Relaxed structures: C2/c Pd5B2(100) on P42/mnm TiO2(100)

2 cells of Pd5B2(100) on 4 of TiO2(100), with [001] along [01-1]; the film is strained by +4.8% and −4.8% in the plane and +0.5% along its normal. The learned potential PET-MAD placed the film on the substrate, for up to three pairs of terminations. DFT then relaxed up to 6 Å on each side of the interface, with the rest of the substrate held and the rest of the film rigid, and the same atoms of each slab alone.

The interface (16 B, 64 O, 40 Pd and 32 Ti atoms), relaxed in r2SCAN+rVV10:
152
Lattice="2.9574 4.5875 0 -8.8722 4.5875 0 0 0 44.8" pbc="T T F"
O -2.959 1.715 6.746
O -0.002 1.715 6.746
O -5.917 6.302 6.746
O -2.959 6.302 6.746
Ti -1.482 2.211 7.72
Ti -7.397 6.798 7.72
Ti -4.44 6.799 7.72
Ti -1.482 6.798 7.72
O -5.912 3.413 8.502
O -2.955 3.413 8.502
O 0.003 3.413 8.502
O -5.912 8 8.502
O -1.478 1.005 9.089
O -7.393 5.592 9.089
O -4.435 5.592 9.089
O -1.478 5.592 9.089
Ti -5.925 4.555 9.962
Ti -2.967 4.555 9.962
Ti -0.01 4.555 9.962
Ti -5.925 9.142 9.962
O -4.437 3.74 10.857
O -1.479 3.74 10.857
O 1.478 3.74 10.857
O -4.437 8.327 10.857
O 0.001 1.45 11.371
O -5.914 6.037 11.371
O -2.957 6.037 11.371
O 0 6.037 11.371
Ti -4.436 2.294 12.276
Ti -1.479 2.294 12.276
Ti 1.479 2.294 12.276
Ti -4.436 6.881 12.276
O -5.915 3.192 13.174
O -2.957 3.192 13.174
O 0 3.192 13.174
O -5.915 7.779 13.174
O -1.479 0.898 13.671
O -7.394 5.485 13.671
O -4.436 5.485 13.671
O -1.479 5.485 13.671
Ti 0 0 14.569
Ti -5.915 4.588 14.569
Ti -2.957 4.588 14.569
Ti 0 4.588 14.569
O -4.436 3.69 15.467
O -1.479 3.69 15.467
O 1.479 3.689 15.467
O -4.436 8.277 15.467
O 0 1.396 15.965
O -5.915 5.983 15.965
O -2.957 5.983 15.965
O 0 5.983 15.965
Ti -4.436 2.294 16.863
Ti -1.479 2.294 16.863
Ti 1.479 2.294 16.863
Ti -4.436 6.881 16.863
O -5.915 3.192 17.761
O -2.957 3.192 17.761
O 0 3.192 17.761
O -5.915 7.779 17.761
O -1.479 0.898 18.259
O -7.394 5.485 18.259
O -4.436 5.485 18.259
O -1.479 5.485 18.259
Ti 0 0 19.157
Ti -5.915 4.588 19.157
Ti -2.957 4.588 19.157
Ti 0 4.588 19.157
O -4.438 3.698 20.066
O -1.471 3.692 20.067
O 1.479 3.697 20.089
O -4.448 8.269 20.058
O 0.014 1.387 20.616
O -5.934 5.966 20.631
O -2.962 5.974 20.604
O -0.002 5.979 20.592
Ti -1.488 2.311 21.416
Ti -4.439 6.893 21.406
Ti 1.467 2.308 21.46
Ti -1.471 6.858 21.458
O -5.936 3.323 22.307
O -2.943 3.296 22.339
O -0.014 3.289 22.39
O -5.908 7.897 22.386
O -1.497 1.081 22.959
O -7.414 5.685 23.035
O -4.429 5.705 22.987
O -1.476 5.676 22.972
Ti -5.851 4.595 23.576
Ti 2.871 4.624 23.632
Ti -2.963 4.516 23.703
Ti -0.041 4.51 23.736
O -4.491 3.82 24.566
O -1.509 3.923 24.724
O 1.496 3.976 24.74
O -7.325 3.948 24.849
B -7.426 3.965 26.198
Pd -7.222 7.083 26.481
Pd -4.743 3.004 26.601
Pd -2.365 4.75 26.681
Pd -0.357 0.458 26.757
B -0.225 2.472 27.125
B -4.407 4.992 27.151
B -0.766 5.978 27.229
Pd -4.393 6.953 27.6
Pd -6.376 4.895 27.788
Pd -2.077 2.371 28.035
Pd 0.103 4.311 28.063
Pd 0.577 1.818 29.063
Pd -3.815 4.375 29.074
Pd -1.741 6.268 29.087
Pd -6.187 8.339 29.124
B 0.843 3.499 30.305
B -3.282 2.618 30.35
Pd -6.43 3.338 30.441
B -7.825 4.827 30.403
Pd -1.319 3.717 30.5
Pd 0.955 5.579 30.546
B -3.637 5.879 30.535
Pd -5.746 6.002 30.48
Pd 0.558 1.854 31.735
Pd -3.878 4.148 31.735
Pd -1.805 6.106 31.817
Pd -6.242 8.4 31.817
Pd -2.185 2.383 32.987
Pd 0.104 4.272 33.018
Pd -6.621 4.677 32.987
Pd -4.333 6.566 33.018
B -0.862 0.82 33.234
B -5.298 3.113 33.234
B -2.024 4.447 33.285
B -6.46 6.741 33.285
Pd 0.591 1.804 34.46
Pd -3.845 4.098 34.46
Pd -1.835 6.118 34.525
Pd -6.271 8.412 34.525
Pd -1.18 3.649 35.402
Pd 0.798 5.67 35.417
Pd -5.617 5.942 35.402
Pd -3.638 7.964 35.417
B -0.812 2.022 36.782
B -5.248 4.316 36.782
B -0.949 5.243 36.791
B -5.385 7.536 36.791
Pd 1.331 3.098 36.9
Pd -3.106 5.392 36.9
Pd -3.887 2.771 36.99
Pd -8.323 5.064 36.99
Pd -1.269 3.568 38.077
Pd 0.795 5.504 38.071
Pd -5.705 5.862 38.077
Pd -3.641 7.798 38.071

The strained slab of C2/c Pd5B2(100) alone (16 B and 40 Pd atoms), relaxed in r2SCAN+rVV10:
56
Lattice="2.9574 4.5875 0 -8.8722 4.5875 0 0 0 25.6" pbc="T T F"
Pd -0.516 0.598 7.053
Pd -4.956 2.894 7.055
Pd -2.502 4.702 7.18
Pd -6.934 6.993 7.181
B -0.129 2.527 7.518
B -4.569 4.823 7.519
B -0.804 5.984 7.626
B -5.238 8.276 7.627
Pd -2.067 2.373 8.436
Pd 0.115 4.328 8.382
Pd -6.505 4.666 8.442
Pd -4.322 6.621 8.389
Pd 0.538 1.869 9.531
Pd -3.896 4.16 9.531
Pd -1.711 6.08 9.576
Pd -6.149 8.375 9.577
B 0.792 3.479 10.849
B -3.644 5.772 10.846
B -3.32 2.533 10.885
B -7.755 4.828 10.882
Pd 0.965 5.542 10.947
Pd -3.472 7.835 10.95
Pd -1.338 3.678 10.951
Pd -5.775 5.971 10.952
Pd 0.544 1.823 12.206
Pd -3.892 4.116 12.206
Pd -1.819 6.074 12.289
Pd -6.256 8.368 12.289
Pd -2.199 2.352 13.458
Pd 0.089 4.24 13.489
Pd -6.635 4.645 13.458
Pd -4.347 6.534 13.489
B -0.876 0.788 13.705
B -5.312 3.082 13.705
B -2.038 4.415 13.757
B -6.474 6.709 13.757
Pd 0.577 1.772 14.931
Pd -3.859 4.066 14.931
Pd -1.849 6.086 14.996
Pd -6.285 8.38 14.996
Pd -1.195 3.617 15.873
Pd 0.784 5.638 15.888
Pd -5.631 5.91 15.873
Pd -3.652 7.932 15.888
B -0.826 1.99 17.253
B -5.263 4.284 17.253
B -0.963 5.211 17.262
B -5.399 7.505 17.262
Pd 1.316 3.066 17.371
Pd -3.12 5.36 17.371
Pd -3.901 2.739 17.461
Pd -8.337 5.032 17.461
Pd -1.283 3.537 18.549
Pd 0.781 5.473 18.542
Pd -5.719 5.83 18.549
Pd -3.655 7.766 18.542

The interface (16 B, 64 O, 40 Pd and 32 Ti atoms), relaxed in r2SCAN+rVV10:
152
Lattice="2.9574 4.5875 0 -8.8722 4.5875 0 0 0 44.8" pbc="T T F"
O -2.959 1.715 6.642
O -0.002 1.715 6.642
O -5.917 6.302 6.642
O -2.959 6.302 6.642
Ti -1.482 2.211 7.617
Ti -7.397 6.798 7.617
Ti -4.44 6.799 7.617
Ti -1.482 6.798 7.617
O -5.912 3.413 8.399
O -2.955 3.413 8.399
O 0.003 3.413 8.399
O -5.912 8 8.399
O -1.478 1.005 8.985
O -7.393 5.592 8.985
O -4.435 5.592 8.985
O -1.478 5.592 8.985
Ti -5.925 4.555 9.858
Ti -2.967 4.555 9.858
Ti -0.01 4.555 9.858
Ti -5.925 9.142 9.858
O -4.437 3.74 10.753
O -1.479 3.74 10.753
O 1.478 3.74 10.753
O -4.437 8.327 10.753
O 0.001 1.45 11.267
O -5.914 6.037 11.267
O -2.957 6.037 11.267
O 0 6.037 11.267
Ti -4.436 2.294 12.172
Ti -1.479 2.294 12.172
Ti 1.479 2.294 12.172
Ti -4.436 6.881 12.172
O -5.915 3.192 13.07
O -2.957 3.192 13.07
O 0 3.192 13.07
O -5.915 7.779 13.07
O -1.479 0.898 13.568
O -7.394 5.485 13.568
O -4.436 5.485 13.568
O -1.479 5.485 13.568
Ti 0 0 14.466
Ti -5.915 4.588 14.466
Ti -2.957 4.588 14.466
Ti 0 4.588 14.466
O -4.436 3.69 15.364
O -1.479 3.69 15.364
O 1.479 3.689 15.364
O -4.436 8.277 15.364
O 0 1.396 15.861
O -5.915 5.983 15.861
O -2.957 5.983 15.861
O 0 5.983 15.861
Ti -4.436 2.294 16.759
Ti -1.479 2.294 16.759
Ti 1.479 2.294 16.759
Ti -4.436 6.881 16.759
O -5.915 3.192 17.657
O -2.957 3.192 17.657
O 0 3.192 17.657
O -5.915 7.779 17.657
O -1.479 0.898 18.155
O -7.394 5.485 18.155
O -4.436 5.485 18.155
O -1.479 5.485 18.155
Ti 0 0 19.053
Ti -5.915 4.588 19.053
Ti -2.957 4.588 19.053
Ti 0 4.588 19.053
O -4.435 3.716 19.97
O -1.479 3.711 19.97
O 1.477 3.714 19.961
O -4.434 8.302 19.968
O -0.008 1.412 20.493
O -5.907 6.003 20.487
O -2.954 6.001 20.499
O 0.003 6.001 20.5
Ti -1.479 2.298 21.341
Ti -7.391 6.87 21.337
Ti -4.433 6.882 21.342
Ti -1.477 6.872 21.36
O 0 3.31 22.249
O -5.906 7.9 22.235
O -5.925 3.313 22.262
O -2.948 3.319 22.25
O -7.391 5.699 22.819
O -1.482 1.117 22.885
O -4.44 5.709 22.875
O -1.471 5.7 22.854
Ti 0.024 4.515 23.607
Ti -5.921 4.553 23.593
Ti -2.961 4.564 23.568
Ti 2.935 4.562 23.55
O -4.443 3.941 24.57
O 1.509 3.897 24.581
O -1.465 3.99 24.61
O -7.411 4.087 24.65
Pd -7.987 5.261 26.439
Pd -3.972 3.043 26.462
Pd -1.813 4.869 26.523
Pd -6.393 7.494 26.477
B 0.777 2.35 27.697
B -0.5 6.055 27.677
B -3.609 4.695 27.763
Pd -3.488 6.807 27.756
B -4.922 8.24 27.833
Pd -1.321 2.484 27.853
Pd -5.65 4.92 27.873
Pd 0.77 4.47 27.95
Pd -3.865 3.015 29.116
Pd -8.404 5.273 29.084
Pd -1.871 5.003 29.177
Pd -6.354 7.233 29.165
Pd -6.624 3.555 30.233
Pd -2.205 1.243 30.355
Pd 0.045 3.133 30.375
Pd -4.355 5.457 30.374
B -2.058 3.316 30.61
B 2.054 4.266 30.615
B -6.479 5.593 30.646
B -2.392 6.588 30.656
Pd -3.861 2.967 31.814
Pd -8.297 5.261 31.814
Pd -1.833 4.973 31.874
Pd -6.269 7.266 31.874
Pd -1.208 2.513 32.763
Pd 0.822 4.518 32.825
Pd -5.645 4.807 32.763
Pd -3.614 6.812 32.825
B -0.608 0.893 33.941
B -5.044 3.187 33.941
B -0.953 4.153 34.012
B -5.389 6.446 34.012
Pd -3.068 4.272 34.307
Pd -7.504 6.566 34.307
Pd -0.855 6.202 34.406
Pd -5.292 8.496 34.406
Pd -1.117 2.45 35.444
Pd -5.553 4.744 35.444
Pd 0.914 4.438 35.504
Pd -3.522 6.731 35.504
Pd -1.674 4.882 36.836
Pd -6.11 7.176 36.836
B -2.531 1.381 36.919
B 0.628 2.755 36.876
Pd -3.868 2.95 36.924
B -6.968 3.675 36.919
B -3.808 5.048 36.876
Pd -8.304 5.244 36.924
Pd -1.168 2.475 38.103
Pd -5.604 4.769 38.103
Pd 0.927 4.379 38.166
Pd -3.51 6.673 38.166

The strained slab of C2/c Pd5B2(100) alone (16 B and 40 Pd atoms), relaxed in r2SCAN+rVV10:
56
Lattice="2.9574 4.5875 0 -8.8722 4.5875 0 0 0 25.6" pbc="T T F"
Pd 0.435 0.755 6.939
Pd -4 3.051 6.939
Pd -1.892 4.961 7.018
Pd -6.33 7.253 7.018
B 0.742 2.415 8.183
B -3.693 4.71 8.185
B -0.484 6.07 8.168
B -4.922 8.362 8.169
Pd -1.365 2.567 8.315
Pd 0.836 4.5 8.278
Pd -5.8 4.861 8.315
Pd -3.6 6.795 8.277
Pd -3.907 3.041 9.599
Pd -8.342 5.336 9.599
Pd -1.903 5.031 9.671
Pd -6.339 7.325 9.671
Pd -2.203 1.251 10.765
Pd 0.017 3.171 10.829
Pd -6.64 3.545 10.765
Pd -4.419 5.465 10.829
B -2.092 3.325 11.063
B 2.035 4.283 11.122
B -6.527 5.619 11.063
B -2.401 6.577 11.121
Pd -3.88 2.958 12.296
Pd -8.316 5.252 12.296
Pd -1.852 4.964 12.356
Pd -6.288 7.258 12.356
Pd -1.227 2.505 13.245
Pd -5.663 4.798 13.245
Pd 0.803 4.509 13.307
Pd -3.633 6.803 13.307
B -0.626 0.884 14.423
B -5.062 3.178 14.423
B -0.971 4.144 14.494
B -5.408 6.438 14.494
Pd -3.087 4.263 14.79
Pd -7.523 6.557 14.79
Pd -0.874 6.193 14.888
Pd -5.31 8.487 14.888
Pd -1.136 2.441 15.926
Pd -5.572 4.735 15.926
Pd 0.895 4.429 15.986
Pd -3.541 6.723 15.986
Pd -1.693 4.873 17.318
Pd -6.129 7.167 17.318
B -2.55 1.372 17.402
B 0.609 2.746 17.358
Pd -3.887 2.942 17.406
B -6.986 3.666 17.402
B -3.827 5.04 17.358
Pd -8.323 5.235 17.406
Pd -1.186 2.466 18.585
Pd 0.908 4.37 18.648
Pd -5.623 4.76 18.585
Pd -3.528 6.664 18.648

The interface (16 B, 64 O, 40 Pd and 32 Ti atoms), relaxed in r2SCAN+rVV10:
152
Lattice="2.9574 4.5875 0 -8.8722 4.5875 0 0 0 44.8" pbc="T T F"
O -2.959 1.715 6.739
O -0.002 1.715 6.739
O -5.917 6.302 6.739
O -2.959 6.302 6.739
Ti -1.482 2.211 7.713
Ti -7.397 6.798 7.713
Ti -4.44 6.799 7.713
Ti -1.482 6.798 7.713
O -5.912 3.413 8.495
O -2.955 3.413 8.495
O 0.003 3.413 8.495
O -5.912 8 8.495
O -1.478 1.005 9.082
O -7.393 5.592 9.082
O -4.435 5.592 9.082
O -1.478 5.592 9.082
Ti -5.925 4.555 9.955
Ti -2.967 4.555 9.955
Ti -0.01 4.555 9.955
Ti -5.925 9.142 9.955
O -4.437 3.74 10.85
O -1.479 3.74 10.85
O 1.478 3.74 10.85
O -4.437 8.327 10.85
O 0.001 1.45 11.364
O -5.914 6.037 11.364
O -2.957 6.037 11.364
O 0 6.037 11.364
Ti -4.436 2.294 12.269
Ti -1.479 2.294 12.269
Ti 1.479 2.294 12.269
Ti -4.436 6.881 12.269
O -5.915 3.192 13.167
O -2.957 3.192 13.167
O 0 3.192 13.167
O -5.915 7.779 13.167
O -1.479 0.898 13.665
O -7.394 5.485 13.665
O -4.436 5.485 13.665
O -1.479 5.485 13.665
Ti 0 0 14.562
Ti -5.915 4.588 14.562
Ti -2.957 4.588 14.562
Ti 0 4.588 14.562
O -4.436 3.69 15.46
O -1.479 3.69 15.46
O 1.479 3.689 15.46
O -4.436 8.277 15.46
O 0 1.396 15.958
O -5.915 5.983 15.958
O -2.957 5.983 15.958
O 0 5.983 15.958
Ti -4.436 2.294 16.856
Ti -1.479 2.294 16.856
Ti 1.479 2.294 16.856
Ti -4.436 6.881 16.856
O -5.915 3.192 17.754
O -2.957 3.192 17.754
O 0 3.192 17.754
O -5.915 7.779 17.754
O -1.479 0.898 18.252
O -7.394 5.485 18.252
O -4.436 5.485 18.252
O -1.479 5.485 18.252
Ti 0 0 19.15
Ti -5.915 4.588 19.15
Ti -2.957 4.588 19.15
Ti 0 4.588 19.15
O -4.436 3.715 20.057
O -1.475 3.715 20.065
O 1.481 3.719 20.068
O -4.435 8.301 20.066
O 0.005 1.415 20.596
O -5.911 6.003 20.596
O -2.963 5.999 20.59
O 0.01 6.002 20.584
Ti -1.471 2.291 21.44
Ti -4.436 6.89 21.436
Ti -1.474 6.869 21.433
Ti -7.389 6.874 21.462
O -5.91 3.312 22.339
O -2.945 3.313 22.325
O -5.904 7.908 22.35
O -0.009 3.312 22.365
O -1.467 5.702 22.92
O -1.481 1.117 22.974
O -7.385 5.701 22.952
O -4.433 5.711 22.974
Ti -2.976 4.569 23.632
Ti -5.884 4.519 23.697
Ti -0.001 4.549 23.702
Ti -5.914 9.152 23.674
O -4.397 3.908 24.669
O 1.479 3.94 24.678
O -7.364 3.979 24.699
O -1.504 4.081 24.746
Pd -3.283 2.843 26.502
Pd -2.084 5.304 26.523
Pd -7.654 4.929 26.587
Pd -6.801 7.654 26.567
Pd -0.433 2.295 27.732
Pd -4.962 4.566 27.762
Pd 0.349 4.99 27.787
B -6.364 6.087 27.842
B -2.001 6.989 27.827
Pd -4.109 7.132 27.764
B -1.888 3.721 27.921
B 2.429 4.743 27.881
Pd -3.256 2.754 29.211
Pd -7.635 5.109 29.243
Pd -2.342 5.354 29.186
Pd -6.699 7.706 29.222
Pd -1.375 1.018 30.149
Pd -5.824 3.265 30.14
Pd -0.509 3.619 30.194
Pd -4.951 5.874 30.212
B 1.304 3.916 31.335
B -1.967 2.574 31.408
B -6.452 4.851 31.36
B -3.166 6.203 31.389
Pd -1.041 6.039 31.648
Pd 1.168 1.871 31.717
Pd -3.276 4.139 31.699
Pd -5.458 8.336 31.673
Pd -1.462 0.971 32.834
Pd -5.898 3.265 32.834
Pd -0.578 3.6 32.916
Pd -5.014 5.894 32.916
Pd -3.132 2.733 34.138
Pd -7.569 5.027 34.138
Pd 1.959 3.151 34.166
Pd -2.477 5.445 34.166
B -0.03 2.01 34.251
B -4.466 4.304 34.251
B -0.343 5.261 34.292
B -4.779 7.555 34.292
Pd -1.387 0.988 35.535
Pd -5.823 3.281 35.535
Pd -0.601 3.649 35.583
Pd -5.037 5.942 35.583
Pd -3.221 4.152 36.677
Pd -1.026 6.107 36.716
Pd -7.657 6.446 36.677
Pd -5.463 8.401 36.716
B -0.462 0.884 37.5
B -4.898 3.178 37.5
B -1.256 4.308 37.57
B -5.692 6.601 37.57
Pd 0.823 4.193 37.96
Pd -3.613 6.487 37.96
Pd -1.661 2.391 38.077
Pd -6.097 4.685 38.077

The strained slab of C2/c Pd5B2(100) alone (16 B and 40 Pd atoms), relaxed in r2SCAN+rVV10:
56
Lattice="2.9574 4.5875 0 -8.8722 4.5875 0 0 0 25.6" pbc="T T F"
Pd -3.233 2.696 7.046
Pd -7.669 4.989 7.046
Pd -2.336 5.354 7.026
Pd -6.773 7.647 7.026
Pd -0.489 2.263 8.148
Pd -4.925 4.557 8.148
Pd 0.265 4.895 8.224
Pd -4.171 7.189 8.224
B -1.877 3.787 8.31
B 2.41 4.732 8.305
B -6.313 6.08 8.31
B -2.026 7.025 8.305
Pd -3.199 2.84 9.712
Pd -7.635 5.133 9.712
Pd -2.258 5.413 9.694
Pd -6.694 7.707 9.694
Pd -1.386 0.999 10.572
Pd -5.822 3.293 10.572
Pd -0.483 3.586 10.651
Pd -4.919 5.879 10.651
B -1.966 2.572 11.825
B 1.328 3.92 11.796
B -6.402 4.865 11.825
B -3.108 6.214 11.796
Pd -0.989 6.051 12.12
Pd -5.425 8.345 12.12
Pd 1.204 1.871 12.175
Pd -3.232 4.164 12.175
Pd -1.411 0.987 13.278
Pd -5.847 3.281 13.278
Pd -0.526 3.616 13.361
Pd -4.962 5.91 13.361
Pd -3.081 2.749 14.582
Pd 2.011 3.167 14.611
Pd -7.517 5.043 14.582
Pd -2.425 5.46 14.611
B 0.022 2.026 14.695
B -4.415 4.32 14.695
B -0.292 5.277 14.736
B -4.728 7.57 14.736
Pd -1.336 1.003 15.98
Pd -5.772 3.297 15.98
Pd -0.549 3.664 16.028
Pd -4.985 5.958 16.028
Pd -3.17 4.168 17.122
Pd -7.606 6.462 17.122
Pd -0.975 6.123 17.161
Pd -5.411 8.417 17.161
B -0.411 0.9 17.944
B -4.847 3.193 17.944
B -1.205 4.323 18.014
B -5.641 6.617 18.014
Pd 0.874 4.208 18.404
Pd -3.562 6.502 18.404
Pd -1.61 2.407 18.521
Pd -6.046 4.701 18.521
